Relaxed crystal structures

Ag5Fe3Al2O10 (Pm), relaxed in r2SCAN:
{"group": "Pm", "cell": {"a": 6.322, "b": 3.077, "c": 13.657, "beta": 95.12}, "sites": [["Al", "1a", 0, 0, 0], ["Fe", "1a", 0.8219, 0, 0.2097], ["Fe", "1a", 0.1877, 0, 0.4045], ["Fe", "1a", 0.9511, 0, 0.6095], ["Al", "1a", 0.2582, 0, 0.8134], ["Ag", "1b", 0.5114, 0.5, 0.0046], ["Ag", "1b", 0.3125, 0.5, 0.1852], ["Ag", "1b", 0.6692, 0.5, 0.4056], ["Ag", "1b", 0.4546, 0.5, 0.6079], ["Ag", "1b", 0.7435, 0.5, 0.7948], ["O", "1a", 1.0492, 0, 0.1293], ["O", "1a", 0.9158, 0, 0.342], ["O", "1a", 0.1913, 0, 0.5413], ["O", "1a", 1.0072, 0, 0.7464], ["O", "1a", 0.2369, 0, 0.9408], ["O", "1b", 0.6629, 0.5, 0.1796], ["O", "1b", 0.3212, 0.5, 0.3634], ["O", "1b", 0.796, 0.5, 0.5727], ["O", "1b", 0.3835, 0.5, 0.7842], ["O", "1b", 0.866, 0.5, 0.9683]]}

Ag2FeSiS4 (Pc), relaxed in r2SCAN:
{"group": "Pn", "cell": {"a": 6.436, "b": 6.608, "c": 7.836, "beta": 89.38}, "sites": [["Ag", "2a", 0, 0.1786, 0.25], ["Ag", "2a", -0.0092, 0.6491, 0.4963], ["Fe", "2a", -0.015, 0.1824, 0.756], ["Si", "2a", -0.0162, 0.6858, 0.0021], ["S", "2a", 0.3155, 0.6982, 0.0187], ["S", "2a", 0.3847, 0.6236, 0.4893], ["S", "2a", 0.39, 0.1591, 0.2754], ["S", "2a", 0.3492, 0.183, 0.7263]]}

Ag5Fe3In2S10 (Pm), relaxed in r2SCAN:
{"group": "Pm", "cell": {"a": 7.016, "b": 3.86, "c": 16.575, "beta": 97.19}, "sites": [["In", "1a", 0, 0, 0], ["Fe", "1a", 0.7754, 0, 0.2039], ["Fe", "1a", 0.1574, 0, 0.3964], ["Fe", "1a", 0.8892, 0, 0.5882], ["In", "1a", 0.2726, 0, 0.7946], ["Ag", "1b", 0.5009, 0.5, 0.0195], ["Ag", "1b", 0.2758, 0.5, 0.2047], ["Ag", "1b", 0.664, 0.5, 0.3976], ["Ag", "1b", 0.3826, 0.5, 0.5893], ["Ag", "1b", 0.7982, 0.5, 0.7963], ["S", "1a", 0.0587, 0, 0.1497], ["S", "1a", 0.8481, 0, 0.3392], ["S", "1a", 0.1651, 0, 0.5321], ["S", "1a", 0.9399, 0, 0.7261], ["S", "1a", 0.3108, 0, 0.946], ["S", "1b", 0.6126, 0.5, 0.1671], ["S", "1b", 0.2995, 0.5, 0.3596], ["S", "1b", 0.726, 0.5, 0.5511], ["S", "1b", 0.4396, 0.5, 0.7438], ["S", "1b", 0.8066, 0.5, 0.9467]]}

Ag5Fe3Al2Se10 (Pm), relaxed in r2SCAN:
{"group": "Pm", "cell": {"a": 7.268, "b": 3.934, "c": 17.104, "beta": 96.92}, "sites": [["Al", "1a", 0, 0, 0], ["Fe", "1a", 0.7762, 0, 0.2009], ["Fe", "1a", 0.161, 0, 0.3994], ["Fe", "1a", 0.8926, 0, 0.5976], ["Al", "1a", 0.2596, 0, 0.8026], ["Ag", "1b", 0.4953, 0.5, 0.0132], ["Ag", "1b", 0.2659, 0.5, 0.2057], ["Ag", "1b", 0.6754, 0.5, 0.4053], ["Ag", "1b", 0.3778, 0.5, 0.6059], ["Ag", "1b", 0.7847, 0.5, 0.8045], ["Se", "1a", 0.0581, 0, 0.1405], ["Se", "1a", 0.8497, 0, 0.3396], ["Se", "1a", 0.1696, 0, 0.5383], ["Se", "1a", 0.9502, 0, 0.7385], ["Se", "1a", 0.2863, 0, 0.9447], ["Se", "1b", 0.6011, 0.5, 0.1642], ["Se", "1b", 0.3131, 0.5, 0.3602], ["Se", "1b", 0.7153, 0.5, 0.5595], ["Se", "1b", 0.4187, 0.5, 0.7614], ["Se", "1b", 0.823, 0.5, 0.9575]]}
